Relaxed point defects in Ru8Te13S3 (R3)

Each is one defect in a periodic cell, named by the atoms that it adds and removes. Nearby atoms may have rearranged, and its site needn't be the most stable one. Unless it was free, the lattice is the bulk crystal's, which may come from another functional.

Ru in place of one S atom (Ru33S11Te52, charge +3, atomic moments summing to 0.9 μB), relaxed in r2SCAN+rVV10:
96
Lattice="-8.9234 -5.152 7.2181 0 10.3039 7.2181 -8.9234 5.152 -7.2181" pbc="T T T"
Ru -11.148 6.384 -3.632
Te -8.924 5.107 -3.136
Te -11.142 2.62 -2.319
Te -5.607 4.457 -2.276
Te -10.003 8.315 -2.294
Te -7.777 1.912 -1.338
Te -12.285 5.782 -1.347
Te -6.7 7.733 -1.311
Te -8.908 5.137 -0.329
Ru -8.916 -0.005 0.036
Ru -13.387 7.728 0.019
Ru -4.463 7.734 0.03
Ru -17.789 0.023 0.052
Ru -13.332 -0.034 0.067
Ru -4.39 -0.014 0.089
Ru -6.718 3.834 0.097
Ru -11.151 3.912 0.071
Ru -2.191 3.958 0.139
Ru -8.881 7.692 0.083
Ru -11.195 11.578 0.086
Ru -6.7 11.648 0.089
Ru -15.724 3.785 0.178
Te -13.357 2.547 0.418
Te -4.416 2.575 0.47
Te -8.932 10.3 0.461
Te -15.566 -0.114 1.384
Te -6.658 -0.089 1.384
Te -9.96 1.985 1.392
Te -5.66 5.827 1.409
Te -14.609 5.871 1.384
Te -11.142 7.636 1.392
Te -5.508 9.728 1.404
Te -10.106 13.567 1.393
Te -0.79 2.124 1.505
S -12.229 -0.665 2.224
S -3.286 -0.629 2.22
S -7.814 3.196 2.227
S -11.165 5.169 2.208
S -7.78 7.077 2.234
S -12.281 10.925 2.224
S -6.69 12.887 2.234
S -2.289 5.206 2.254
Ru -16.29 3.494 2.448
Te -13.372 2.551 3.146
Te -4.455 2.58 3.184
Te -8.922 10.295 3.177
Ru -15.722 1.372 3.527
Ru -13.413 5.141 3.549
Ru -8.924 5.152 3.464
Ru -8.867 -2.54 3.569
Ru -11.154 1.22 3.577
Ru -6.734 1.322 3.568
Ru -4.398 5.182 3.583
Ru -11.205 9.039 3.567
Ru -6.697 8.959 3.578
Ru -8.851 12.89 3.571
Te -8.912 0.005 4.043
Te -13.399 7.722 4.05
Te -4.458 7.743 4.071
Te -11.141 -2.501 4.928
Te -5.597 -0.68 4.857
Te -9.993 3.2 4.896
Te -15.641 5.207 4.931
Te -6.695 5.225 4.904
Te -10.087 7.053 4.901
Te -1.18 7.102 4.931
Te -14.428 10.914 4.889
Te -5.511 10.917 4.92
Te -7.783 -3.232 5.818
Te -12.273 0.638 5.887
Te -6.693 2.611 5.854
Te -12.267 4.497 5.858
Te -3.331 4.515 5.884
Te -16.748 8.38 5.876
Te -7.823 8.365 5.872
Te -11.136 10.308 5.868
Te -2.197 10.354 5.908
Te -8.929 0.039 6.863
Te -13.387 7.72 6.859
Te -4.456 7.744 6.873
Ru -8.883 2.571 7.297
Ru -11.204 6.418 7.284
Ru -6.687 6.497 7.295
Te -8.924 5.171 7.651
Te -11.143 2.53 8.618
Te -5.502 4.58 8.598
Te -10.124 8.4 8.606
S -7.793 1.986 9.413
S -6.696 7.751 9.429
S -12.287 5.786 9.453
Te -8.925 5.171 10.374
Ru -8.963 -0.073 10.603
Ru -13.375 7.724 10.691
Ru -4.438 7.715 10.672
Ru -6.706 3.807 10.778
Ru -11.195 3.929 10.802

Te in place of one Ru atom (Ru31S12Te53, charge +2), relaxed in r2SCAN+rVV10:
96
Lattice="-8.9234 -5.152 7.2181 0 10.3039 7.2181 -8.9234 5.152 -7.2181" pbc="T T T"
Ru -8.923 5.152 -7.191
Ru -8.873 2.611 -3.647
Ru -11.15 6.382 -3.649
Ru -6.746 6.467 -3.648
Te -8.924 5.154 -3.16
Te -11.153 2.65 -2.322
Te -5.64 4.474 -2.321
Te -9.975 8.336 -2.32
Te -7.792 1.914 -1.362
Te -12.293 5.791 -1.36
Te -6.683 7.751 -1.359
Te -8.923 5.153 -0.331
Ru -8.924 -0.015 0.02
Ru -4.449 7.734 0.019
Ru -13.347 -0.029 0.071
Ru -4.411 -0.024 0.072
Ru -15.664 3.832 0.071
Ru -6.726 3.813 0.076
Ru -11.183 3.917 0.075
Ru -2.226 3.912 0.072
Ru -8.863 7.727 0.075
Ru -11.197 11.575 0.071
Ru -6.694 11.648 0.069
Te -13.401 2.563 0.431
Te -4.444 2.568 0.433
Te -8.925 10.325 0.431
Te -15.604 -0.092 1.387
Te -6.661 -0.134 1.375
Te -9.983 1.971 1.382
Te -1.039 1.991 1.387
Te -14.635 5.837 1.374
Te -5.64 5.824 1.384
Te -11.147 7.664 1.381
Te -5.471 9.756 1.373
Te -10.126 13.561 1.39
S -7.663 2.945 2.121
S -11.465 5.16 2.118
S -7.647 7.357 2.119
S -12.251 -0.661 2.218
S -3.311 -0.648 2.222
S -16.754 3.193 2.223
S -2.227 5.174 2.219
S -12.293 10.94 2.219
S -6.701 12.909 2.224
Te -13.408 2.555 3.154
Te -4.433 2.569 3.156
Te -8.93 10.337 3.155
Te -8.925 5.151 3.346
Ru -6.712 1.284 3.545
Ru -13.376 5.169 3.541
Ru -6.679 9.004 3.543
Ru -11.173 1.195 3.562
Ru -4.374 5.182 3.567
Ru -11.225 9.078 3.562
Te -8.91 -0.028 4.046
Te -13.414 7.731 4.043
Te -4.444 7.754 4.048
Te -11.149 -2.516 4.902
Te -5.616 -0.699 4.91
Te -15.642 5.215 4.91
Te -1.166 7.059 4.9
Te -14.452 10.916 4.902
Te -5.509 10.942 4.913
Te -10.074 3.005 5.024
Te -6.494 5.227 5.022
Te -10.201 7.222 5.022
Te -6.696 2.56 5.843
Te -12.281 4.518 5.839
Te -7.792 8.379 5.841
Te -7.793 -3.241 5.862
Te -12.31 0.611 5.872
Te -3.296 4.49 5.871
Te -16.755 8.368 5.863
Te -2.221 10.326 5.864
Te -11.162 10.353 5.873
Te -8.921 -0.02 6.863
Te -13.401 7.736 6.861
Te -4.445 7.741 6.863
Ru -4.473 2.585 7.236
Ru -8.883 2.531 7.296
Ru -11.212 6.427 7.294
Ru -6.672 6.497 7.293
Te -8.922 5.151 7.65
Te -11.135 2.487 8.611
Te -5.506 4.572 8.608
Te -10.127 8.4 8.612
S -7.795 1.928 9.447
S -12.28 5.785 9.449
S -6.694 7.738 9.45
Te -8.923 5.153 10.374
Ru -8.932 0 10.684
Ru -13.379 7.738 10.685
Ru -4.457 7.717 10.684
Ru -6.709 3.813 10.779
Ru -11.191 3.905 10.78
Ru -8.868 7.738 10.78

Te in place of one Ru atom (Ru31S12Te53, charge +4, atomic moments summing to 1.8 μB), relaxed in r2SCAN+rVV10:
96
Lattice="-8.9234 -5.152 7.2181 0 10.3039 7.2181 -8.9234 5.152 -7.2181" pbc="T T T"
Ru -8.923 5.151 -7.184
Ru -8.874 2.612 -3.641
Ru -11.146 6.383 -3.64
Ru -6.746 6.462 -3.641
Te -8.923 5.153 -3.158
Te -11.157 2.651 -2.323
Te -5.636 4.466 -2.328
Te -9.97 8.344 -2.323
Te -7.794 1.909 -1.364
Te -12.293 5.79 -1.36
Te -6.679 7.748 -1.361
Te -8.927 5.147 -0.333
Ru -13.39 7.736 0.026
Ru -13.346 -0.032 0.078
Ru -4.41 -0.021 0.08
Ru -15.663 3.833 0.071
Ru -6.73 3.808 0.106
Ru -11.182 3.913 0.08
Ru -2.219 3.917 0.075
Ru -8.851 7.721 0.112
Ru -11.197 11.575 0.079
Ru -6.695 11.643 0.077
Te -13.404 2.562 0.432
Te -4.43 2.57 0.439
Te -8.93 10.331 0.438
Te -15.604 -0.095 1.39
Te -6.658 -0.147 1.376
Te -9.993 1.965 1.375
Te -1.033 1.993 1.392
Te -14.635 5.835 1.378
Te -5.625 5.821 1.39
Te -11.157 7.659 1.384
Te -5.461 9.764 1.374
Te -10.125 13.564 1.395
S -7.623 2.895 2.079
S -11.466 5.149 2.125
S -7.624 7.414 2.082
S -12.25 -0.664 2.221
S -3.308 -0.643 2.226
S -16.75 3.194 2.223
S -2.214 5.18 2.221
S -12.291 10.939 2.224
S -6.703 12.908 2.226
Te -13.409 2.55 3.154
Te -4.42 2.581 3.161
Te -8.94 10.34 3.16
Te -8.966 5.146 3.387
Ru -6.723 1.327 3.54
Ru -13.365 5.165 3.547
Ru -6.701 8.978 3.541
Ru -11.167 1.203 3.559
Ru -4.37 5.186 3.572
Ru -11.221 9.065 3.565
Te -8.906 -0.029 4.049
Te -13.422 7.727 4.051
Te -4.44 7.758 4.054
Te -11.144 -2.517 4.908
Te -5.618 -0.696 4.91
Te -15.644 5.215 4.914
Te -1.166 7.062 4.905
Te -14.454 10.915 4.909
Te -5.504 10.944 4.915
Te -10.093 2.983 5.047
Te -6.495 5.233 5.023
Te -10.21 7.248 5.043
Te -12.289 4.519 5.847
Te -7.794 -3.243 5.866
Te -12.312 0.604 5.878
Te -6.676 2.569 5.868
Te -3.292 4.492 5.881
Te -16.756 8.369 5.867
Te -7.786 8.383 5.867
Te -2.217 10.327 5.869
Te -11.167 10.357 5.877
Te -8.916 -0.019 6.865
Te -13.406 7.735 6.866
Te -4.439 7.742 6.87
Ru -13.366 2.58 7.242
Ru -8.927 10.285 7.24
Ru -8.874 2.541 7.286
Ru -11.207 6.42 7.286
Ru -6.668 6.501 7.302
Te -8.916 5.155 7.659
Te -11.128 2.49 8.617
Te -5.503 4.575 8.62
Te -10.127 8.398 8.621
S -7.796 1.923 9.453
S -12.277 5.791 9.459
S -6.687 7.738 9.462
Te -8.921 5.154 10.381
Ru -8.931 0.004 10.684
Ru -13.374 7.733 10.685
Ru -4.461 7.719 10.686
Ru -6.711 3.811 10.781
Ru -11.191 3.913 10.781
Ru -8.863 7.738 10.783

Te in place of one Ru atom (Ru31S12Te53, charge +3, atomic moments summing to 0.9 μB), relaxed in r2SCAN+rVV10:
96
Lattice="-8.9234 -5.152 7.2181 0 10.3039 7.2181 -8.9234 5.152 -7.2181" pbc="T T T"
Ru -8.921 5.152 -7.185
Ru -8.873 2.609 -3.644
Ru -11.148 6.382 -3.643
Ru -6.745 6.468 -3.644
Te -8.923 5.152 -3.16
Te -11.155 2.65 -2.322
Te -5.637 4.472 -2.322
Te -9.971 8.339 -2.321
Te -7.792 1.912 -1.362
Te -12.294 5.792 -1.358
Te -6.678 7.751 -1.357
Te -8.92 5.151 -0.336
Ru -8.925 -0.013 0.024
Ru -13.394 7.739 0.022
Ru -13.345 -0.029 0.076
Ru -4.411 -0.022 0.078
Ru -15.66 3.833 0.077
Ru -6.725 3.813 0.079
Ru -11.178 3.918 0.082
Ru -2.22 3.914 0.076
Ru -8.857 7.724 0.088
Ru -11.198 11.575 0.076
Ru -6.692 11.644 0.076
Te -13.399 2.562 0.433
Te -4.438 2.571 0.435
Te -8.927 10.328 0.434
Te -15.603 -0.093 1.392
Te -6.661 -0.134 1.381
Te -9.982 1.97 1.383
Te -1.036 1.991 1.393
Te -14.633 5.841 1.375
Te -5.632 5.821 1.385
Te -11.148 7.665 1.385
Te -5.466 9.755 1.376
Te -10.126 13.562 1.394
S -7.652 2.946 2.114
S -11.472 5.149 2.111
S -7.643 7.378 2.101
S -12.249 -0.661 2.223
S -3.31 -0.645 2.224
S -16.75 3.195 2.226
S -2.221 5.175 2.223
S -12.294 10.94 2.223
S -6.701 12.906 2.227
Te -13.403 2.548 3.157
Te -4.428 2.573 3.159
Te -8.939 10.335 3.158
Te -8.923 5.146 3.363
Ru -6.719 1.305 3.549
Ru -13.352 5.166 3.541
Ru -6.696 8.979 3.545
Ru -11.168 1.201 3.564
Ru -4.377 5.182 3.57
Ru -11.225 9.074 3.566
Te -8.906 -0.03 4.052
Te -13.417 7.73 4.05
Te -4.444 7.755 4.053
Te -11.147 -2.517 4.907
Te -5.617 -0.695 4.912
Te -15.637 5.216 4.912
Te -1.166 7.062 4.906
Te -14.452 10.915 4.909
Te -5.509 10.94 4.915
Te -10.072 2.997 5.035
Te -6.489 5.234 5.03
Te -10.207 7.221 5.028
Te -7.792 -3.24 5.867
Te -12.308 0.608 5.876
Te -6.69 2.566 5.852
Te -12.278 4.514 5.85
Te -3.294 4.491 5.876
Te -16.754 8.368 5.869
Te -7.8 8.38 5.859
Te -2.219 10.327 5.87
Te -11.163 10.354 5.877
Te -8.917 -0.017 6.87
Te -13.402 7.736 6.867
Te -4.444 7.743 6.87
Ru -13.366 2.58 7.24
Ru -8.875 2.537 7.304
Ru -11.211 6.425 7.3
Ru -6.673 6.499 7.301
Te -8.921 5.155 7.662
Te -11.13 2.486 8.619
Te -5.506 4.574 8.617
Te -10.129 8.401 8.62
S -7.794 1.925 9.455
S -12.281 5.786 9.457
S -6.689 7.739 9.459
Te -8.923 5.153 10.385
Ru -8.928 0.002 10.688
Ru -13.377 7.733 10.688
Ru -4.46 7.719 10.689
Ru -6.71 3.811 10.784
Ru -11.193 3.908 10.785
Ru -8.865 7.738 10.784

Te in place of one Ru atom (Ru31S12Te53, charge +5, atomic moments summing to 0.9 μB), relaxed in r2SCAN+rVV10:
96
Lattice="-8.9234 -5.152 7.2181 0 10.3039 7.2181 -8.9234 5.152 -7.2181" pbc="T T T"
Ru -8.922 5.152 -7.182
Ru -8.877 2.611 -3.642
Ru -11.145 6.385 -3.64
Ru -6.745 6.464 -3.641
Te -8.923 5.152 -3.163
Te -11.164 2.651 -2.327
Te -5.633 4.463 -2.331
Te -9.967 8.347 -2.327
Te -7.795 1.91 -1.368
Te -12.294 5.792 -1.363
Te -6.676 7.747 -1.363
Te -8.923 5.15 -0.339
Ru -13.389 7.74 0.024
Ru -4.441 7.729 0.024
Ru -13.344 -0.034 0.078
Ru -4.412 -0.018 0.085
Ru -15.659 3.833 0.074
Ru -6.73 3.808 0.11
Ru -11.177 3.915 0.088
Ru -2.215 3.918 0.075
Ru -8.848 7.722 0.114
Ru -11.202 11.576 0.078
Ru -6.694 11.641 0.077
Te -13.402 2.557 0.434
Te -4.426 2.574 0.439
Te -8.932 10.334 0.436
Te -15.604 -0.097 1.391
Te -6.66 -0.147 1.376
Te -9.99 1.961 1.374
Te -1.031 1.994 1.392
Te -14.635 5.84 1.375
Te -5.625 5.824 1.388
Te -11.157 7.665 1.379
Te -5.461 9.761 1.374
Te -10.128 13.565 1.393
S -7.608 2.893 2.068
S -11.487 5.141 2.104
S -7.631 7.423 2.076
S -12.248 -0.668 2.22
S -3.309 -0.64 2.225
S -16.746 3.194 2.223
S -2.212 5.179 2.221
S -12.293 10.94 2.222
S -6.706 12.905 2.224
Te -13.401 2.541 3.156
Te -4.416 2.585 3.161
Te -8.947 10.339 3.159
Te -8.955 5.151 3.401
Ru -6.729 1.347 3.54
Ru -13.336 5.161 3.54
Ru -6.713 8.963 3.541
Ru -11.163 1.203 3.559
Ru -4.379 5.185 3.571
Ru -11.222 9.062 3.563
Te -8.904 -0.033 4.049
Te -13.425 7.727 4.052
Te -4.443 7.761 4.055
Te -11.145 -2.519 4.908
Te -5.62 -0.694 4.91
Te -15.641 5.215 4.912
Te -1.165 7.063 4.906
Te -14.454 10.915 4.91
Te -5.505 10.942 4.916
Te -10.09 2.979 5.048
Te -6.486 5.239 5.03
Te -10.217 7.247 5.045
Te -7.793 -3.242 5.866
Te -12.311 0.602 5.879
Te -6.673 2.571 5.874
Te -12.288 4.51 5.859
Te -3.29 4.492 5.879
Te -16.757 8.369 5.868
Te -7.795 8.386 5.871
Te -2.218 10.327 5.87
Te -11.167 10.357 5.876
Te -8.913 -0.019 6.866
Te -13.407 7.735 6.867
Te -4.442 7.746 6.873
Ru -8.929 10.287 7.239
Ru -8.872 2.542 7.289
Ru -11.21 6.416 7.286
Ru -6.676 6.504 7.304
Te -8.92 5.155 7.663
Te -11.126 2.487 8.621
Te -5.505 4.578 8.622
Te -10.131 8.395 8.621
S -7.795 1.922 9.456
S -12.281 5.789 9.462
S -6.684 7.738 9.467
Te -8.923 5.153 10.384
Ru -8.926 0.006 10.681
Ru -13.376 7.728 10.683
Ru -4.466 7.722 10.684
Ru -6.712 3.809 10.782
Ru -11.194 3.912 10.782
Ru -8.861 7.736 10.78

S in place of one Ru atom (Ru31S13Te52, charge +2), loosely relaxed in r2SCAN+rVV10:
96
Lattice="-8.9234 -5.152 7.2181 0 10.3039 7.2181 -8.9234 5.152 -7.2181" pbc="T T T"
Ru -8.92 5.152 -7.188
Ru -8.871 2.608 -3.639
Ru -11.154 6.382 -3.64
Ru -6.746 6.472 -3.636
Te -8.925 5.153 -3.136
Te -11.152 2.647 -2.318
Te -5.635 4.477 -2.318
Te -9.978 8.338 -2.315
Te -7.784 1.918 -1.353
Te -12.292 5.783 -1.35
Te -6.685 7.758 -1.349
Te -8.92 5.158 -0.308
Ru -13.347 -0.028 0.071
Ru -4.417 -0.022 0.072
Ru -15.656 3.841 0.072
Ru -6.73 3.821 0.091
Ru -11.17 3.919 0.094
Ru -2.218 3.907 0.071
Ru -8.864 7.724 0.09
Ru -11.194 11.58 0.072
Ru -6.686 11.639 0.069
Te -13.393 2.566 0.431
Te -4.446 2.574 0.433
Te -8.924 10.323 0.431
Te -15.603 -0.088 1.399
Te -6.665 -0.124 1.377
Te -9.944 1.987 1.388
Te -1.037 1.987 1.399
Te -14.623 5.839 1.376
Te -5.674 5.848 1.392
Te -11.145 7.623 1.385
Te -5.475 9.745 1.38
Te -10.123 13.565 1.4
S -12.249 -0.656 2.218
S -3.313 -0.646 2.221
S -7.684 3 2.155
S -16.752 3.196 2.222
S -11.411 5.148 2.151
S -2.233 5.172 2.216
S -7.682 7.312 2.155
S -12.287 10.936 2.219
S -6.701 12.907 2.222
Te -13.405 2.558 3.154
Te -4.44 2.569 3.157
Te -8.922 10.331 3.155
Ru -6.722 1.298 3.543
Ru -13.356 5.169 3.538
Ru -6.684 8.987 3.545
Ru -11.155 1.222 3.56
S -8.942 5.138 3.642
Ru -4.402 5.184 3.564
Ru -11.207 9.051 3.556
Te -8.909 -0.023 4.045
Te -13.405 7.727 4.04
Te -4.448 7.751 4.047
Te -11.144 -2.515 4.898
Te -5.617 -0.694 4.902
Te -15.637 5.215 4.902
Te -1.169 7.063 4.897
Te -14.453 10.91 4.9
Te -5.509 10.94 4.905
Te -10.055 3.042 4.997
Te -6.534 5.223 4.996
Te -10.172 7.186 4.993
Te -6.698 2.565 5.839
Te -12.274 4.521 5.839
Te -7.79 8.369 5.84
Te -7.787 -3.237 5.87
Te -12.297 0.617 5.874
Te -3.306 4.499 5.872
Te -16.756 8.362 5.872
Te -11.159 10.34 5.87
Te -2.221 10.33 5.872
Te -8.918 -0.017 6.858
Te -13.398 7.737 6.854
Te -4.445 7.742 6.858
Ru -13.364 2.587 7.233
Ru -4.476 2.587 7.228
Ru -8.92 10.281 7.229
Ru -8.89 2.542 7.276
Ru -11.197 6.435 7.271
Ru -6.671 6.482 7.276
Te -8.921 5.154 7.653
Te -11.137 2.491 8.617
Te -5.505 4.564 8.616
Te -10.119 8.404 8.618
S -7.799 1.921 9.44
S -12.28 5.791 9.438
S -6.687 7.739 9.443
Te -8.922 5.153 10.381
Ru -8.937 0.002 10.684
Ru -13.375 7.741 10.683
Ru -4.454 7.713 10.685
Ru -6.712 3.801 10.784
Ru -11.197 3.915 10.784
Ru -8.858 7.739 10.784

S in place of one Ru atom (Ru31S13Te52, charge +4, atomic moments summing to 1.8 μB), relaxed in r2SCAN+rVV10:
96
Lattice="-8.9234 -5.152 7.2181 0 10.3039 7.2181 -8.9234 5.152 -7.2181" pbc="T T T"
Ru -8.922 5.152 -7.187
Ru -8.875 2.61 -3.639
Ru -11.144 6.383 -3.637
Ru -6.745 6.46 -3.639
Te -8.922 5.151 -3.138
Te -11.155 2.645 -2.321
Te -5.628 4.473 -2.328
Te -9.977 8.346 -2.322
Te -7.79 1.913 -1.367
Te -12.293 5.785 -1.359
Te -6.682 7.75 -1.363
Te -8.93 5.145 -0.306
Ru -13.396 7.732 0.019
Ru -13.344 -0.034 0.073
Ru -4.408 -0.019 0.075
Ru -15.664 3.831 0.066
Ru -6.735 3.809 0.12
Ru -11.182 3.921 0.103
Ru -2.217 3.921 0.072
Ru -8.847 7.714 0.128
Ru -11.2 11.573 0.078
Ru -6.698 11.644 0.075
Te -13.402 2.56 0.43
Te -4.428 2.576 0.438
Te -8.933 10.328 0.436
Te -6.652 -0.152 1.373
Te -15.605 -0.095 1.391
Te -9.965 1.98 1.37
Te -1.033 1.993 1.393
Te -14.638 5.831 1.371
Te -5.647 5.839 1.388
Te -11.156 7.616 1.389
Te -5.458 9.77 1.37
Te -10.125 13.565 1.395
S -7.624 2.9 2.081
S -7.622 7.409 2.083
S -12.245 -0.657 2.216
S -3.305 -0.645 2.224
S -16.753 3.195 2.221
S -11.443 5.143 2.15
S -2.221 5.184 2.216
S -12.293 10.934 2.224
S -6.702 12.911 2.225
Te -13.411 2.553 3.149
Te -4.422 2.579 3.158
Te -8.937 10.336 3.156
Ru -6.718 1.323 3.532
Ru -13.374 5.16 3.535
Ru -6.697 8.981 3.535
Ru -11.143 1.234 3.552
Ru -4.401 5.19 3.566
Ru -11.21 9.031 3.561
S -9.014 5.147 3.748
Te -8.902 -0.022 4.042
Te -13.421 7.717 4.042
Te -4.442 7.757 4.048
Te -11.139 -2.513 4.906
Te -5.616 -0.701 4.906
Te -15.65 5.215 4.911
Te -1.169 7.064 4.903
Te -14.455 10.909 4.906
Te -5.499 10.948 4.91
Te -10.079 3.03 5.018
Te -6.531 5.231 5.004
Te -10.192 7.215 5.027
Te -12.297 4.523 5.834
Te -7.794 -3.244 5.862
Te -12.3 0.62 5.873
Te -6.679 2.569 5.85
Te -3.307 4.494 5.878
Te -16.758 8.369 5.865
Te -7.78 8.38 5.857
Te -11.161 10.344 5.874
Te -2.215 10.328 5.865
Te -8.914 -0.014 6.855
Te -13.406 7.734 6.856
Te -4.44 7.742 6.862
Ru -13.362 2.589 7.234
Ru -8.92 10.279 7.231
Ru -8.877 2.551 7.256
Ru -11.199 6.419 7.259
Ru -6.672 6.492 7.275
Te -8.914 5.157 7.655
Te -11.129 2.496 8.609
Te -5.506 4.566 8.612
Te -10.121 8.4 8.613
S -7.803 1.92 9.441
S -12.275 5.8 9.449
S -6.684 7.733 9.455
Te -8.921 5.154 10.378
Ru -8.939 0.006 10.683
Ru -13.368 7.743 10.684
Ru -4.456 7.709 10.687
Ru -6.711 3.809 10.776
Ru -11.191 3.914 10.775
Ru -8.864 7.739 10.777

S in place of one Ru atom (Ru31S13Te52, charge +3, atomic moments summing to 0.9 μB), loosely relaxed in r2SCAN+rVV10:
96
Lattice="-8.9234 -5.152 7.2181 0 10.3039 7.2181 -8.9234 5.152 -7.2181" pbc="T T T"
Ru -8.92 5.15 -7.186
Ru -8.873 2.61 -3.636
Ru -11.145 6.384 -3.636
Ru -6.745 6.464 -3.64
Te -8.922 5.152 -3.133
Te -11.154 2.644 -2.316
Te -5.632 4.476 -2.321
Te -9.977 8.346 -2.318
Te -7.785 1.913 -1.358
Te -12.291 5.782 -1.354
Te -6.683 7.747 -1.359
Te -8.918 5.138 -0.298
Ru -13.344 -0.03 0.075
Ru -4.405 -0.024 0.07
Ru -15.66 3.828 0.067
Ru -6.726 3.807 0.102
Ru -11.174 3.921 0.098
Ru -2.216 3.918 0.072
Ru -8.853 7.71 0.128
Ru -11.201 11.571 0.076
Ru -6.697 11.646 0.074
Te -13.394 2.565 0.431
Te -4.435 2.57 0.435
Te -8.933 10.326 0.441
Te -15.603 -0.091 1.393
Te -6.653 -0.129 1.374
Te -9.938 1.993 1.381
Te -1.036 1.99 1.394
Te -14.634 5.831 1.368
Te -5.655 5.823 1.383
Te -11.159 7.62 1.398
Te -5.464 9.765 1.372
Te -10.124 13.562 1.397
S -7.627 7.383 2.099
S -12.243 -0.652 2.221
S -3.307 -0.647 2.223
S -7.668 2.981 2.154
S -16.755 3.194 2.221
S -11.424 5.149 2.162
S -2.226 5.178 2.215
S -12.295 10.934 2.221
S -6.701 12.913 2.227
Te -13.407 2.556 3.149
Te -4.43 2.567 3.155
Te -8.936 10.335 3.16
Ru -6.708 1.293 3.534
Ru -13.376 5.165 3.54
Ru -6.696 8.982 3.538
Ru -11.141 1.236 3.556
Ru -4.4 5.185 3.56
Ru -11.217 9.048 3.566
S -8.982 5.121 3.698
Te -8.899 -0.022 4.038
Te -13.42 7.724 4.043
Te -4.447 7.75 4.045
Te -11.141 -2.514 4.905
Te -5.613 -0.699 4.906
Te -15.649 5.213 4.912
Te -1.169 7.062 4.903
Te -14.452 10.913 4.905
Te -5.501 10.946 4.909
Te -10.076 3.032 5.012
Te -6.542 5.225 4.991
Te -10.186 7.191 5.003
Te -6.686 2.566 5.83
Te -12.292 4.53 5.834
Te -7.794 -3.243 5.861
Te -12.299 0.618 5.871
Te -3.312 4.491 5.875
Te -16.756 8.369 5.864
Te -7.794 8.379 5.851
Te -11.158 10.342 5.877
Te -2.213 10.327 5.866
Te -8.911 -0.016 6.852
Te -13.402 7.738 6.859
Te -4.443 7.74 6.86
Ru -13.363 2.588 7.235
Ru -4.477 2.581 7.237
Ru -8.916 10.283 7.233
Ru -8.88 2.553 7.254
Ru -11.202 6.425 7.269
Ru -6.675 6.491 7.269
Te -8.919 5.16 7.649
Te -11.131 2.494 8.609
Te -5.511 4.569 8.606
Te -10.121 8.404 8.61
S -7.801 1.923 9.439
S -12.277 5.793 9.45
S -6.688 7.739 9.442
Te -8.924 5.154 10.373
Ru -8.939 0.005 10.682
Ru -13.37 7.745 10.683
Ru -4.456 7.713 10.683
Ru -6.712 3.814 10.775
Ru -11.192 3.909 10.778
Ru -8.866 7.739 10.775

S in place of one Ru atom (Ru31S13Te52, charge +5, atomic moments summing to 2.6 μB), relaxed in r2SCAN+rVV10:
96
Lattice="-8.9234 -5.152 7.2181 0 10.3039 7.2181 -8.9234 5.152 -7.2181" pbc="T T T"
Ru -8.921 5.154 -7.185
Ru -8.879 2.612 -3.639
Ru -11.143 6.383 -3.639
Ru -6.742 6.461 -3.64
Te -8.92 5.152 -3.144
Te -11.162 2.643 -2.33
Te -5.626 4.47 -2.331
Te -9.976 8.347 -2.33
Te -7.789 1.913 -1.37
Te -12.293 5.791 -1.367
Te -6.681 7.751 -1.368
Te -8.922 5.153 -0.314
Ru -13.34 -0.034 0.073
Ru -4.409 -0.018 0.075
Ru -15.658 3.834 0.071
Ru -6.735 3.809 0.118
Ru -11.18 3.929 0.121
Ru -2.219 3.92 0.075
Ru -8.849 7.721 0.121
Ru -11.205 11.577 0.073
Ru -6.698 11.645 0.073
Te -13.403 2.552 0.433
Te -4.43 2.574 0.434
Te -8.937 10.334 0.432
Te -6.653 -0.153 1.37
Te -15.604 -0.098 1.39
Te -9.954 1.972 1.375
Te -1.032 1.993 1.393
Te -14.649 5.841 1.369
Te -5.654 5.844 1.379
Te -11.155 7.637 1.376
Te -5.458 9.773 1.373
Te -10.128 13.567 1.393
S -7.613 2.897 2.076
S -11.529 5.139 2.08
S -7.624 7.42 2.077
S -12.243 -0.662 2.217
S -3.306 -0.644 2.22
S -16.751 3.192 2.221
S -2.223 5.18 2.218
S -12.293 10.933 2.218
S -6.704 12.91 2.222
Te -13.402 2.542 3.153
Te -4.42 2.577 3.154
Te -8.939 10.339 3.153
Ru -6.719 1.324 3.53
Ru -13.34 5.156 3.528
Ru -6.703 8.979 3.533
Ru -11.138 1.232 3.555
Ru -4.422 5.191 3.562
Ru -11.208 9.03 3.555
S -8.951 5.148 3.814
Te -8.897 -0.027 4.044
Te -13.418 7.72 4.044
Te -4.449 7.764 4.046
Te -11.139 -2.515 4.906
Te -5.613 -0.705 4.905
Te -15.65 5.218 4.907
Te -1.17 7.066 4.901
Te -14.456 10.907 4.906
Te -5.499 10.95 4.909
Te -10.074 3.022 5.03
Te -6.498 5.225 5.035
Te -10.192 7.214 5.03
Te -7.791 -3.243 5.865
Te -12.301 0.617 5.876
Te -6.683 2.552 5.856
Te -12.295 4.516 5.856
Te -3.304 4.494 5.876
Te -16.76 8.37 5.867
Te -7.786 8.388 5.856
Te -11.16 10.343 5.873
Te -2.215 10.329 5.866
Te -8.916 -0.019 6.858
Te -13.407 7.735 6.859
Te -4.445 7.747 6.859
Ru -13.365 2.589 7.235
Ru -4.478 2.587 7.234
Ru -8.92 10.28 7.231
Ru -8.877 2.548 7.264
Ru -11.201 6.423 7.262
Ru -6.684 6.49 7.267
Te -8.923 5.154 7.666
Te -11.133 2.493 8.614
Te -5.509 4.568 8.616
Te -10.119 8.399 8.616
S -7.806 1.921 9.448
S -12.275 5.8 9.452
S -6.681 7.731 9.457
Te -8.92 5.152 10.385
Ru -8.938 0.007 10.679
Ru -13.367 7.74 10.682
Ru -4.459 7.707 10.682
Ru -6.712 3.803 10.778
Ru -11.193 3.913 10.776
Ru -8.86 7.737 10.779
